Relaxed point defects in CuHg2BS4 (I-4)

Each is one defect in a periodic cell, named by the atoms that it adds and removes. Nearby atoms may have rearranged, and its site needn't be the most stable one. Unless it was free, the lattice is the bulk crystal's, which may come from another functional.

One B vacancy (B7Cu8Hg16S32), relaxed in r2SCAN:
63
Lattice="-10.9901 0 0 5.4951 5.4951 10.1881 0 21.9803 20.3763" pbc="T T T"
S -7.078 1.041 1.401
S -1.524 0.995 1.43
Hg -5.495 2.748 2.547
Hg 0 2.748 2.702
Cu -8.173 2.814 5.062
Hg -5.394 5.499 5.145
Hg 0.053 5.463 5.231
S 1.323 3.734 6.428
S -4.263 3.731 6.527
Hg -8.213 5.454 7.411
B -5.495 8.243 7.641
Hg -2.706 5.525 7.872
S -4.533 7.043 8.824
S 0.983 7.011 8.755
S -6.457 9.442 8.824
Hg 2.751 8.141 10.137
Hg -2.751 8.344 10.137
Cu -0.066 5.565 10.22
Cu 0.066 10.92 10.22
Cu -5.482 10.988 10.228
S -1.544 11.959 11.522
S 1.583 9.949 11.589
S -3.971 9.995 11.618
S -7.025 11.972 11.591
B -8.222 10.985 12.742
B -2.743 11.011 12.728
Hg -5.495 13.738 12.735
S -1.707 9.826 13.881
S 3.716 9.786 13.949
S -3.73 12.208 13.88
S 1.752 12.214 13.853
Cu -8.245 13.725 15.242
Cu -2.745 13.751 15.242
Hg -0.101 16.481 15.334
Hg -5.549 16.517 15.419
S -1.199 12.775 16.646
S 1.199 14.7 16.646
S 4.267 12.76 16.652
S -4.267 14.715 16.652
Hg -8.273 16.526 17.599
B -5.495 13.738 17.803
B 0 19.233 17.856
Hg -2.789 16.455 18.06
S 4.512 14.969 18.943
S -4.508 17.909 19.042
S 0.978 18.005 19.006
S -0.978 20.461 19.006
Hg -2.78 19.179 20.239
Hg -8.211 19.286 20.239
Cu -0.013 21.983 20.417
S -3.951 21.012 21.71
S 1.53 20.998 21.779
Hg -5.495 19.233 22.768
B -2.752 21.959 22.916
B 2.727 21.985 22.93
S 3.743 20.756 24.041
S -1.765 20.763 24.068
S -3.789 23.145 24.069
S 1.779 23.184 24.137
Cu -2.817 24.661 25.438
S -1.323 23.741 26.804
S 4.263 23.744 26.903
S -0.987 26.051 29.23

Na in place of one Hg atom (B6Cu6Hg11NaS24, charge -1), loosely relaxed in r2SCAN:
48
Lattice="2.7475 -8.2426 -5.0941 2.7475 8.2426 -5.0941 8.2426 -2.7475 5.0941" pbc="T T T"
Cu 5.509 -0.009 -10.143
S 7.076 -1.01 -8.808
Hg 5.511 -2.734 -7.661
B 8.279 -0.023 -7.615
Na 5.489 2.755 -7.637
S 3.695 -1.236 -6.479
S 9.263 -1.242 -6.479
S 7.313 1.189 -6.523
S 3.658 4.3 -6.5
Hg 5.518 0.037 -5.236
Cu 8.236 -2.769 -5.093
Hg 5.452 -5.448 -5.012
Cu 2.733 -2.76 -5.047
Hg 11.035 -0.058 -4.992
S 6.69 3.726 -3.75
S 6.717 -7.288 -3.725
S 9.723 -3.786 -3.679
S 4.305 -3.668 -3.676
S 12.196 -1.837 -3.662
S 6.742 -1.707 -3.724
S 4.293 1.752 -3.738
S 9.779 1.811 -3.726
Hg 8.2 -5.54 -2.562
B 10.966 -2.778 -2.56
B 5.529 -2.694 -2.578
Hg 2.762 0.022 -2.562
Hg 8.269 0.028 -2.627
B 5.497 2.755 -2.568
B 10.97 2.78 -2.512
Hg 8.217 5.491 -2.535
S 10.002 -7.047 -1.356
S 6.478 -3.922 -1.401
S 4.54 -1.505 -1.401
S 9.997 -1.549 -1.403
S 0.989 1.535 -1.37
S 6.477 1.542 -1.417
S 4.505 3.936 -1.399
S 9.975 4.004 -1.394
Hg 2.72 -2.785 -0.125
Cu 5.485 -5.496 -0.039
Hg 8.244 -2.739 -0.015
Cu 5.522 0.002 0
Cu 10.988 -0.014 -0.01
Hg 8.241 2.736 0.001
S 9.448 -4.491 1.412
S 7.046 -0.97 1.397
S 9.463 0.97 1.406
B 8.245 0.007 2.578

Na in place of one Hg atom (B6Cu6Hg11NaS24, charge +1), loosely relaxed in r2SCAN:
48
Lattice="2.7475 -8.2426 -5.0941 2.7475 8.2426 -5.0941 8.2426 -2.7475 5.0941" pbc="T T T"
Cu 5.486 0.038 -10.133
S 7.036 -0.939 -8.738
Hg 5.491 2.651 -7.497
S 9.244 -1.157 -6.362
S 7.291 1.238 -6.38
S 3.668 4.259 -6.408
S 7.279 -4.269 -6.284
S 3.433 -0.789 -6.156
Na 6.001 -0.955 -6.02
Cu 2.782 -2.715 -5.088
Cu 8.273 -2.708 -4.918
Cu 8.149 2.762 -4.92
Hg 5.354 -5.517 -4.823
S 4.013 0.739 -4.797
S 6.618 -1.778 -3.686
S 12.147 -1.743 -3.659
S 9.771 1.775 -3.692
S 6.752 -7.264 -3.634
S 9.807 -3.791 -3.637
S 4.208 -3.68 -3.602
S 6.646 3.811 -3.572
Hg 7.863 0.249 -2.954
Hg 3.123 5.14 -2.998
Hg 2.726 0.064 -2.695
Hg 8.115 -5.381 -2.49
B 5.489 -2.7 -2.47
B 10.784 -2.577 -2.508
B 10.957 2.753 -2.504
B 5.548 -8.154 -2.419
B 5.875 3.116 -2.068
S 9.61 -1.351 -1.696
S 10.132 -6.952 -1.439
S 4.532 -1.408 -1.373
S 1.074 1.513 -1.358
S 10.001 4.006 -1.378
S 6.358 -3.933 -1.268
S 6.506 1.623 -1.247
Hg 2.747 -2.639 -0.179
Cu 10.867 -0.279 -0.199
Hg 8.282 -2.749 -0.051
Hg 8.402 -8.116 0.015
Cu 5.523 0 0.114
Hg 8.462 2.773 0.171
S 9.6 0.839 1.345
S 9.4 -4.558 1.407
S 7.13 -0.949 1.415
Hg 5.539 -2.578 2.626
B 8.337 -0.004 2.604

Na in place of one Hg atom (B6Cu6Hg11NaS24, charge +3), loosely relaxed in r2SCAN:
48
Lattice="2.7475 -8.2426 -5.0941 2.7475 8.2426 -5.0941 8.2426 -2.7475 5.0941" pbc="T T T"
S 7.032 -0.921 -8.763
Hg 5.47 2.689 -7.507
S 9.238 -1.149 -6.388
S 7.28 1.249 -6.416
S 3.663 4.263 -6.399
S 7.278 -4.252 -6.319
S 3.405 -0.804 -6.145
Na 5.991 -0.944 -6.011
Cu 2.754 -8.169 -5.068
Cu 2.759 -2.735 -5.05
Cu 8.204 2.743 -5.015
Hg 5.364 -5.508 -4.882
Cu 8.26 -2.657 -4.944
S 3.963 0.735 -4.801
S 6.745 -7.24 -3.657
S 9.778 1.787 -3.698
S 4.227 -3.699 -3.616
S 9.765 -3.744 -3.631
S 6.633 -1.773 -3.644
S 12.165 -1.76 -3.641
S 6.68 3.784 -3.597
Hg 3.107 5.175 -3.001
Hg 7.949 0.224 -2.867
Hg 2.773 -0.005 -2.61
B 5.54 -8.141 -2.463
Hg 8.192 -5.453 -2.484
B 5.481 -2.731 -2.474
B 10.79 -2.579 -2.508
B 10.956 2.756 -2.491
B 5.874 3.121 -2.104
S 9.63 -1.353 -1.637
S 10.123 -6.976 -1.407
S 4.529 -1.454 -1.356
S 1.087 1.517 -1.392
S 9.993 4.018 -1.382
S 6.419 -3.959 -1.303
S 6.488 1.618 -1.279
Cu 10.849 -0.264 -0.153
Hg 2.765 -2.684 -0.091
Hg 8.376 -8.15 0.043
Hg 8.25 -2.774 0.043
Cu 5.501 0.019 0.091
Hg 8.415 2.82 0.133
S 9.568 0.892 1.347
S 9.406 -4.558 1.426
S 7.111 -0.929 1.4
Hg 5.533 -2.573 2.622
B 8.325 0.005 2.582

Na in place of one Hg atom (B6Cu6Hg11NaS24, charge +2, atomic moments summing to 0.8 μB), loosely relaxed in r2SCAN:
48
Lattice="2.7475 -8.2426 -5.0941 2.7475 8.2426 -5.0941 8.2426 -2.7475 5.0941" pbc="T T T"
S 7.032 -0.932 -8.747
Hg 5.484 2.668 -7.508
S 9.245 -1.151 -6.374
S 7.279 1.24 -6.396
S 3.67 4.264 -6.416
S 7.279 -4.265 -6.293
S 3.414 -0.797 -6.151
Na 5.994 -0.958 -6.017
Cu 2.749 -8.193 -5.055
Cu 2.765 -2.724 -5.074
Cu 8.173 2.764 -4.976
Cu 8.266 -2.676 -4.925
Hg 5.353 -5.518 -4.839
S 3.982 0.737 -4.797
S 6.626 -1.767 -3.654
S 12.158 -1.748 -3.653
S 9.778 1.789 -3.709
S 6.749 -7.259 -3.645
S 9.78 -3.773 -3.632
S 4.211 -3.684 -3.609
S 6.657 3.799 -3.583
Hg 3.13 5.151 -3.001
Hg 7.918 0.247 -2.915
Hg 2.742 0.027 -2.649
Hg 8.144 -5.429 -2.487
B 5.476 -2.713 -2.471
B 10.793 -2.585 -2.514
B 10.953 2.76 -2.502
B 5.545 -8.148 -2.437
B 5.874 3.118 -2.082
S 9.632 -1.359 -1.657
S 10.129 -6.964 -1.428
S 4.524 -1.426 -1.366
S 1.085 1.511 -1.377
S 9.995 4.013 -1.381
S 6.394 -3.938 -1.287
S 6.499 1.619 -1.262
Cu 10.861 -0.265 -0.174
Hg 2.755 -2.655 -0.141
Hg 8.399 -8.134 0.022
Hg 8.265 -2.763 0.004
Cu 5.513 0.004 0.103
Hg 8.439 2.798 0.145
S 9.403 -4.555 1.417
S 7.12 -0.943 1.407
S 9.583 0.87 1.354
Hg 5.538 -2.576 2.623
B 8.329 -0.007 2.596

One interstitial H atom (B6Cu6HHg12S24, charge +1), relaxed in r2SCAN:
49
Lattice="2.7475 -8.2426 -5.0941 2.7475 8.2426 -5.0941 8.2426 -2.7475 5.0941" pbc="T T T"
S 6.994 -1.024 -8.782
Hg 5.436 -2.821 -7.65
B 8.231 -0.021 -7.647
S 9.182 -1.263 -6.504
S 3.701 -1.25 -6.469
S 3.731 4.177 -6.495
S 7.25 1.142 -6.448
Hg 5.603 -5.468 -5.056
Cu 2.748 -2.779 -5.068
Cu 8.228 -2.766 -5.055
Hg 5.429 -0.052 -5.05
Cu 8.234 2.682 -5.062
Hg 5.463 5.451 -5.101
H 12.712 -2.557 -4.265
S 6.702 -7.307 -3.705
S 9.745 -3.759 -3.686
S 4.336 -3.703 -3.736
S 6.722 -1.764 -3.674
S 9.791 1.684 -3.72
S 4.278 1.753 -3.689
S 6.709 3.692 -3.713
S 12.04 -1.638 -3.518
Hg 8.203 -5.502 -2.577
B 11.016 2.657 -2.571
B 10.897 -2.797 -2.457
B 5.516 -2.745 -2.522
Hg 2.768 -0.02 -2.506
Hg 8.238 -0.013 -2.537
B 5.498 2.733 -2.529
Hg 2.974 -5.371 -2.371
S 10.042 -7.02 -1.418
S 6.45 -3.996 -1.372
S 4.52 -1.564 -1.358
S 6.469 1.531 -1.372
S 1.044 1.621 -1.379
S 10.039 3.889 -1.441
S 4.532 3.979 -1.412
S 9.946 -1.593 -1.316
Cu 0.539 -0.294 -0.447
Hg 8.188 -8.176 -0.242
Cu 10.965 -0.051 0.037
Cu 5.516 -0.023 0.011
Hg 8.224 2.776 -0.025
Hg 8.205 -2.857 0.064
S 9.421 0.966 1.343
S 9.478 -4.58 1.407
S 7.034 -1.013 1.394
Hg 5.481 -2.781 2.443
B 8.244 -0.008 2.529

One interstitial H atom (B6Cu6HHg12S24, charge -1), loosely relaxed in r2SCAN:
49
Lattice="2.7475 -8.2426 -5.0941 2.7475 8.2426 -5.0941 8.2426 -2.7475 5.0941" pbc="T T T"
S 7.056 -0.853 -8.826
Hg 5.625 -2.571 -7.668
Hg 5.449 2.798 -7.624
B 8.2 0.082 -7.546
S 3.729 -1.141 -6.467
S 7.185 1.312 -6.46
S 3.74 4.309 -6.453
S 9.063 -1.151 -6.404
Hg 5.489 -5.508 -5.085
Cu 8.198 -2.757 -5.052
Cu 2.768 -2.723 -5.098
Cu 2.746 2.764 -5.093
Hg 5.518 0.012 -5.041
Cu 8.237 2.737 -4.987
Hg 5.526 5.462 -4.933
S 4.28 -3.709 -3.699
S 9.8 -3.678 -3.716
S 12.18 -1.7 -3.729
S 4.165 1.693 -3.663
S 9.808 1.725 -3.707
S 6.562 3.576 -3.697
S 6.711 -7.21 -3.594
S 6.689 -1.763 -3.642
Hg 2.663 -0.035 -2.583
Hg 8.242 -5.367 -2.535
B 5.459 -2.725 -2.5
B 11.009 -2.68 -2.534
Hg 8.243 0.038 -2.475
B 5.402 2.683 -2.519
B 10.986 2.71 -2.533
S 10.044 -6.952 -1.44
S 4.443 -1.538 -1.37
S 9.999 -1.526 -1.377
S 6.365 1.479 -1.363
S 0.963 1.614 -1.424
S 4.495 3.94 -1.351
S 6.431 -3.937 -1.325
S 10.039 3.901 -1.326
Hg 8.242 -8.286 -0.248
Cu 10.952 -10.924 -0.013
Hg 8.12 2.686 -0.01
Hg 8.203 -2.748 0.095
Cu 5.343 -0.17 0.206
S 7.402 -0.594 1.064
S 9.431 -4.551 1.382
H 5.033 -1.892 1.398
S 9.653 1.208 1.446
Hg 5.859 -2.935 2.401
B 8.382 0.17 2.485

One interstitial H atom (B6Cu6HHg12S24, atomic moments summing to 0.8 μB), loosely relaxed in r2SCAN:
49
Lattice="2.7475 -8.2426 -5.0941 2.7475 8.2426 -5.0941 8.2426 -2.7475 5.0941" pbc="T T T"
S 7.052 -0.911 -8.806
Hg 5.567 -2.618 -7.64
B 8.233 0.038 -7.567
S 7.22 1.255 -6.466
S 3.681 4.311 -6.477
S 3.722 -1.161 -6.448
S 9.166 -1.197 -6.442
Hg 5.553 -5.473 -5.075
Cu 2.768 -2.734 -5.066
Hg 5.509 0.01 -5.057
Cu 2.756 2.76 -5.062
Cu 8.249 -2.724 -5.044
Cu 8.222 2.729 -5.045
Hg 5.445 5.445 -5.032
S 4.295 -3.721 -3.699
S 9.802 -3.69 -3.688
S 6.712 -1.758 -3.663
S 12.203 -1.729 -3.707
S 4.241 1.738 -3.661
S 9.778 1.758 -3.705
S 6.64 3.638 -3.676
S 6.72 -7.221 -3.609
Hg 2.721 -5.455 -2.57
Hg 2.656 0.048 -2.588
Hg 8.276 -5.421 -2.53
B 5.483 -2.726 -2.523
B 11.014 -2.694 -2.52
Hg 8.215 0.055 -2.505
B 5.453 2.71 -2.481
B 10.952 2.771 -2.539
S 10.039 -6.984 -1.374
S 4.42 -1.538 -1.443
S 10.014 -1.492 -1.385
S 9.947 3.991 -1.398
S 6.437 -3.944 -1.349
S 6.373 1.472 -1.294
S 1 1.611 -1.338
S 4.529 3.974 -1.35
Hg 8.233 -8.262 -0.103
Hg 8.287 -2.794 -0.068
Cu 10.965 -10.97 -0.013
Hg 8.176 2.718 0.005
Cu 5.347 -0.301 0.229
H 4.925 -1.629 1.148
S 7.336 -0.823 1.3
S 9.444 -4.52 1.405
S 9.592 1.127 1.452
Hg 5.634 -2.771 2.349
B 8.374 0.132 2.579

One interstitial H atom (B6Cu6HHg12S24, charge +1), loosely relaxed in HSE06:
49
Lattice="2.7475 -8.2426 -5.0941 2.7475 8.2426 -5.0941 8.2426 -2.7475 5.0941" pbc="T T T"
S 7.01 -1.042 -8.77
Hg 5.436 -2.826 -7.651
B 8.23 -0.018 -7.648
S 3.72 -1.236 -6.481
S 9.201 -1.242 -6.517
S 7.228 1.132 -6.464
S 3.754 4.203 -6.505
Hg 5.591 -5.476 -5.062
Cu 2.746 -2.786 -5.072
Cu 8.226 -2.76 -5.054
Hg 5.436 -0.057 -5.054
Cu 8.239 2.681 -5.068
Hg 5.468 5.451 -5.093
H 12.696 -2.548 -4.248
S 6.688 -7.286 -3.694
S 9.761 -3.78 -3.677
S 4.355 -3.722 -3.723
S 6.706 -1.745 -3.659
S 4.303 1.74 -3.683
S 9.808 1.673 -3.703
S 6.698 3.71 -3.699
S 12.016 -1.624 -3.509
Hg 8.203 -5.5 -2.578
B 11.018 2.665 -2.567
B 10.895 -2.803 -2.458
B 5.516 -2.745 -2.52
Hg 2.782 -0.014 -2.524
Hg 8.24 -0.012 -2.539
B 5.501 2.735 -2.528
Hg 2.969 -5.368 -2.376
S 10.019 -7.043 -1.429
S 6.47 -3.977 -1.384
S 4.496 -1.581 -1.372
S 6.485 1.545 -1.383
S 1.065 1.625 -1.401
S 10.015 3.874 -1.446
S 4.513 3.962 -1.418
S 9.931 -1.607 -1.331
Cu 0.525 -0.29 -0.44
Hg 8.182 -8.172 -0.222
Cu 10.971 -0.052 0.028
Cu 5.511 -0.032 0.007
Hg 8.225 2.76 -0.02
Hg 8.21 -2.855 0.058
S 9.466 -4.556 1.419
S 7.049 -1.034 1.406
S 9.41 0.976 1.356
Hg 5.482 -2.779 2.446
B 8.244 -0.013 2.53

One interstitial H atom (B6Cu6HHg12S24, charge -1), loosely relaxed in HSE06:
49
Lattice="2.7475 -8.2426 -5.0941 2.7475 8.2426 -5.0941 8.2426 -2.7475 5.0941" pbc="T T T"
S 7.074 -0.883 -8.809
Hg 5.609 -2.574 -7.653
Hg 5.438 2.808 -7.626
B 8.189 0.095 -7.547
S 3.746 -1.12 -6.483
S 7.153 1.307 -6.476
S 3.759 4.329 -6.455
S 9.073 -1.111 -6.405
Hg 5.49 -5.508 -5.081
Cu 2.782 -2.72 -5.103
Cu 8.192 -2.748 -5.063
Hg 5.511 0.02 -5.04
Cu 8.245 2.727 -5.004
Hg 5.541 5.453 -4.937
S 4.296 -3.722 -3.679
S 9.812 -3.695 -3.714
S 12.171 -1.685 -3.723
S 9.832 1.712 -3.693
S 6.545 3.57 -3.694
S 6.687 -7.182 -3.582
S 6.668 -1.741 -3.636
S 4.173 1.671 -3.644
Hg 2.665 -0.046 -2.572
Hg 8.24 -5.37 -2.536
B 5.46 -2.719 -2.495
B 11.008 -2.681 -2.544
Hg 8.246 0.032 -2.492
B 5.399 2.674 -2.518
B 10.998 2.713 -2.534
S 10.026 -6.967 -1.444
S 4.431 -1.55 -1.367
S 9.989 -1.535 -1.395
S 6.393 1.492 -1.368
S 0.99 1.634 -1.436
S 4.476 3.926 -1.369
S 6.457 -3.915 -1.337
S 10.031 3.889 -1.341
Hg 8.247 -8.29 -0.226
Cu 10.962 -10.916 -0.013
Cu 10.977 0.023 0.009
Hg 8.131 2.678 -0.001
Hg 8.215 -2.733 0.071
Cu 5.339 -0.14 0.205
S 7.405 -0.612 1.085
S 9.422 -4.529 1.388
H 5.014 -1.938 1.413
S 9.63 1.227 1.458
Hg 5.85 -2.995 2.378
B 8.381 0.172 2.487

One interstitial H atom (B6Cu6HHg12S24, atomic moments summing to 0.6 μB), loosely relaxed in HSE06:
49
Lattice="2.7475 -8.2426 -5.0941 2.7475 8.2426 -5.0941 8.2426 -2.7475 5.0941" pbc="T T T"
S 7.022 -1.04 -8.776
Hg 5.449 -2.821 -7.672
B 8.232 -0.022 -7.65
S 3.712 -1.227 -6.48
S 9.194 -1.231 -6.513
S 7.246 1.122 -6.47
S 3.745 4.217 -6.504
Hg 5.589 -5.479 -5.069
Cu 2.751 -2.782 -5.067
Cu 8.226 -2.759 -5.058
Hg 5.444 -0.049 -5.074
Cu 2.737 2.701 -5.073
Cu 8.244 2.686 -5.078
Hg 5.481 5.439 -5.095
H 12.677 -2.535 -4.25
S 6.679 -7.299 -3.701
S 9.766 -3.767 -3.674
S 4.369 -3.714 -3.725
S 6.701 -1.748 -3.667
S 4.304 1.737 -3.684
S 9.804 1.676 -3.697
S 6.686 3.691 -3.706
S 12.012 -1.623 -3.514
Hg 8.2 -5.507 -2.565
B 11.011 2.661 -2.558
B 10.898 -2.8 -2.459
B 5.521 -2.746 -2.521
Hg 2.779 -0.026 -2.529
Hg 8.239 -0.02 -2.535
B 5.501 2.73 -2.535
Hg 2.954 -5.386 -2.408
S 10.028 -7.04 -1.424
S 6.472 -3.971 -1.384
S 4.511 -1.597 -1.368
S 6.48 1.547 -1.384
S 1.046 1.641 -1.396
S 4.524 3.949 -1.417
S 10.022 3.861 -1.429
S 9.936 -1.612 -1.328
Cu 0.532 -0.286 -0.445
Hg 8.175 -8.151 -0.228
Cu 5.51 -0.037 0.007
Hg 8.215 2.759 -0.01
Hg 8.195 -2.845 0.084
S 9.448 -4.574 1.417
S 7.057 -1.01 1.415
S 9.412 0.98 1.356
Hg 5.484 -2.789 2.499
B 8.247 0 2.529
